Relaxed structures: Pbam Ti9Se2(010) on Fm-3m SrSe(100)

4 cells of Ti9Se2(010) on 5 of SrSe(100), with [10-2] along [01-3]; the film is strained by +2.8% and +0.7% in the plane and −1.5% along its normal. The learned potential PET-MAD placed the film on the substrate, for up to three pairs of terminations. DFT then relaxed up to 6 Å on each side of the interface, with the rest of the substrate held and the rest of the film rigid, and the same atoms of each slab alone.

The interface (46 Se, 30 Sr and 72 Ti atoms), relaxed in r2SCAN+rVV10:
148
Lattice="4.4203 8.8405 0 -8.8405 4.4203 0 0 0 44.8" pbc="T T F"
Se 0.001 0.004 6.502
Se -4.42 4.425 6.502
Se 0.001 4.425 6.502
Se -4.42 8.845 6.502
Se 0.001 8.845 6.502
Sr -2.209 2.214 6.583
Sr -6.629 6.634 6.583
Sr -2.209 6.634 6.583
Sr 2.212 6.634 6.583
Sr -2.209 11.054 6.583
Se -2.21 2.214 9.646
Sr -8.835 4.425 9.621
Sr -4.415 4.425 9.621
Sr 0.005 4.425 9.621
Se -6.63 6.634 9.646
Se -2.21 6.634 9.646
Se 2.211 6.634 9.646
Sr -4.415 8.845 9.621
Sr 0.005 8.845 9.621
Se -2.21 11.054 9.646
Se 0 0 12.757
Sr -2.21 2.21 12.757
Se -4.42 4.42 12.757
Se 0 4.42 12.757
Sr -6.63 6.63 12.757
Sr -2.21 6.63 12.757
Sr 2.21 6.63 12.757
Se -4.42 8.841 12.757
Se 0 8.841 12.757
Sr -2.21 11.051 12.757
Sr 0 0 15.883
Se -2.21 2.21 15.883
Sr -4.42 4.42 15.883
Sr 0 4.42 15.883
Se -6.63 6.63 15.883
Se -2.21 6.63 15.883
Se 2.21 6.63 15.883
Sr -4.42 8.841 15.883
Sr 0 8.841 15.883
Se -2.21 11.051 15.883
Sr -2.219 2.202 18.936
Se -4.421 8.828 18.936
Sr -2.243 11.072 18.933
Se -4.389 4.409 18.968
Sr -6.652 6.641 18.998
Sr -2.218 6.628 19.039
Se 0.017 8.843 19.049
Se -0.055 0.046 19.082
Se -0.048 4.407 19.067
Sr 2.218 6.626 19.051
Se -2.227 11.055 21.859
Sr -4.597 4.492 22.026
Se -6.571 6.721 22.015
Sr -4.358 8.886 22.032
Se 2.251 6.605 22.144
Sr 0.005 4.445 22.246
Se -2.286 6.534 22.247
Sr -0.194 8.806 22.175
Sr -4.322 13.21 22.419
Se -2.396 2.312 23.151
Ti 2.547 5.989 24.832
Se -6.546 4.626 24.918
Se 0.141 7.069 24.891
Se 1.123 3.686 24.951
Ti -5.29 6.995 24.968
Se -0.934 10.252 24.987
Ti -2.599 6.222 25.124
Ti 1.622 9.296 25.129
Ti -4.016 3.706 25.154
Ti -1.374 2.776 25.713
Ti -3.804 9.334 25.691
Ti 4.041 8.158 25.898
Ti -0.145 5.163 26.625
Ti -7.827 6.132 26.661
Ti -1.211 8.333 26.668
Ti -2.295 11.603 26.723
Ti -6.178 8.569 27.11
Ti -3.893 1.958 27.22
Ti -5.095 5.219 27.249
Ti 1.637 7.418 27.153
Ti -2.653 4.334 27.539
Ti -3.736 7.458 27.561
Ti -1.488 0.899 27.792
Ti -4.771 10.772 27.863
Ti -0.404 3.197 28.605
Ti -8.067 4.212 28.69
Ti -1.477 6.455 28.713
Ti -2.546 9.647 28.696
Ti 1.253 5.502 29.042
Ti -6.508 6.606 29.041
Ti -5.376 3.27 29.067
Ti 0.179 8.809 29.05
Ti -2.88 2.276 29.929
Ti -3.985 5.591 29.929
Ti 2.645 7.801 29.929
Ti -5.09 8.906 29.929
Se 1.204 3.636 30.842
Se -6.532 4.742 30.842
Se 0.099 6.952 30.842
Se -1.006 10.267 30.842
Ti -0.191 1.316 31.014
Ti -1.296 4.631 31.014
Ti -2.401 7.947 31.014
Ti -3.506 11.262 31.014
Ti -4.607 3.525 32.251
Ti 2.023 5.735 32.251
Ti -5.712 6.84 32.251
Ti 0.918 9.05 32.251
Se -2.112 2.53 32.424
Se -3.217 5.846 32.424
Se 3.413 8.056 32.424
Se -4.322 9.161 32.424
Ti 0.433 3.387 33.334
Ti -7.302 4.492 33.334
Ti -0.672 6.702 33.334
Ti -1.777 10.017 33.334
Ti -0.968 1.069 34.179
Ti -2.073 4.384 34.179
Ti -3.178 7.699 34.179
Ti -4.283 11.014 34.179
Ti -3.656 2.013 34.576
Ti -4.761 5.328 34.576
Ti 1.869 7.538 34.576
Ti -5.866 8.643 34.576
Ti -5.979 3.08 35.522
Ti 0.651 5.29 35.522
Ti -7.084 6.395 35.522
Ti -0.454 8.605 35.522
Ti -0.654 3.016 36.101
Ti -1.759 6.331 36.101
Ti -2.864 9.646 36.101
Ti -3.969 12.961 36.101
Ti -3.403 3.942 36.582
Ti -4.508 7.257 36.582
Ti 2.123 9.467 36.582
Ti -5.613 10.572 36.582
Ti 1.843 3.847 37.464
Ti -5.893 4.952 37.464
Ti 0.738 7.162 37.464
Ti -0.367 10.478 37.464
Ti 0.307 1.494 38.109
Ti -0.798 4.809 38.109
Ti -1.904 8.124 38.109
Ti -3.009 11.439 38.109
Se -2.143 2.519 38.334
Se -3.249 5.835 38.334
Se 3.382 8.045 38.334
Se -4.354 9.15 38.334

The strained slab of Pbam Ti9Se2(010) alone (16 Se and 72 Ti atoms), relaxed in r2SCAN+rVV10:
88
Lattice="4.4203 8.8405 0 -8.8405 4.4203 0 0 0 26.88" pbc="T T F"
Se 1.113 3.611 6.642
Se -6.623 4.716 6.642
Se 0.008 6.926 6.642
Se -1.097 10.241 6.642
Ti -4.209 3.679 6.909
Ti 2.422 5.889 6.909
Ti -5.314 6.994 6.909
Ti 1.317 9.204 6.909
Ti -1.573 2.715 7.566
Ti -2.678 6.03 7.566
Ti 3.952 8.241 7.566
Ti -3.783 9.346 7.566
Ti -0.14 5.035 8.462
Ti -7.875 6.14 8.462
Ti -1.245 8.35 8.462
Ti -2.35 11.666 8.462
Ti -5.046 5.242 8.928
Ti 1.584 7.452 8.928
Ti -6.151 8.557 8.928
Ti 0.479 10.767 8.927
Ti -1.499 0.898 9.571
Ti -2.604 4.213 9.571
Ti -3.709 7.529 9.57
Ti -4.814 10.844 9.57
Ti -0.341 3.126 10.484
Ti -8.076 4.231 10.484
Ti -1.446 6.441 10.484
Ti -2.551 9.756 10.484
Ti -5.36 3.296 10.84
Ti 1.27 5.506 10.84
Ti -6.465 6.611 10.84
Ti 0.165 8.821 10.84
Ti -2.865 2.289 11.737
Ti -3.97 5.604 11.737
Ti 2.661 7.814 11.737
Ti -5.075 8.919 11.737
Se 1.22 3.65 12.65
Se -6.516 4.755 12.65
Se 0.115 6.965 12.65
Se -0.991 10.28 12.65
Ti -0.175 1.329 12.822
Ti -1.28 4.645 12.822
Ti -2.385 7.96 12.822
Ti -3.49 11.275 12.822
Ti -4.591 3.538 14.059
Ti 2.039 5.748 14.059
Ti -5.696 6.853 14.059
Ti 0.934 9.063 14.059
Se -2.097 2.544 14.232
Se -3.202 5.859 14.232
Se 3.429 8.069 14.232
Se -4.307 9.174 14.232
Ti 0.449 3.4 15.141
Ti -7.287 4.505 15.141
Ti -0.656 6.715 15.141
Ti -1.761 10.03 15.141
Ti -0.953 1.082 15.986
Ti -2.058 4.397 15.986
Ti -3.163 7.712 15.986
Ti -4.268 11.027 15.986
Ti -3.64 2.026 16.384
Ti -4.745 5.341 16.384
Ti 1.885 7.552 16.384
Ti -5.85 8.657 16.384
Ti -5.963 3.093 17.329
Ti 0.667 5.303 17.329
Ti -7.069 6.409 17.329
Ti -0.438 8.619 17.329
Ti -0.639 3.029 17.909
Ti -1.744 6.344 17.909
Ti -2.849 9.659 17.909
Ti -3.954 12.975 17.909
Ti -3.387 3.955 18.389
Ti -4.492 7.27 18.389
Ti 2.138 9.481 18.389
Ti -5.597 10.586 18.389
Ti 1.858 3.861 19.271
Ti -5.877 4.965 19.271
Ti 0.753 7.176 19.271
Ti -0.352 10.491 19.271
Ti 0.322 1.507 19.917
Ti -0.783 4.822 19.917
Ti -1.888 8.137 19.917
Ti -2.993 11.453 19.917
Se -2.128 2.533 20.142
Se -3.233 5.848 20.142
Se 3.398 8.058 20.142
Se -4.338 9.163 20.142
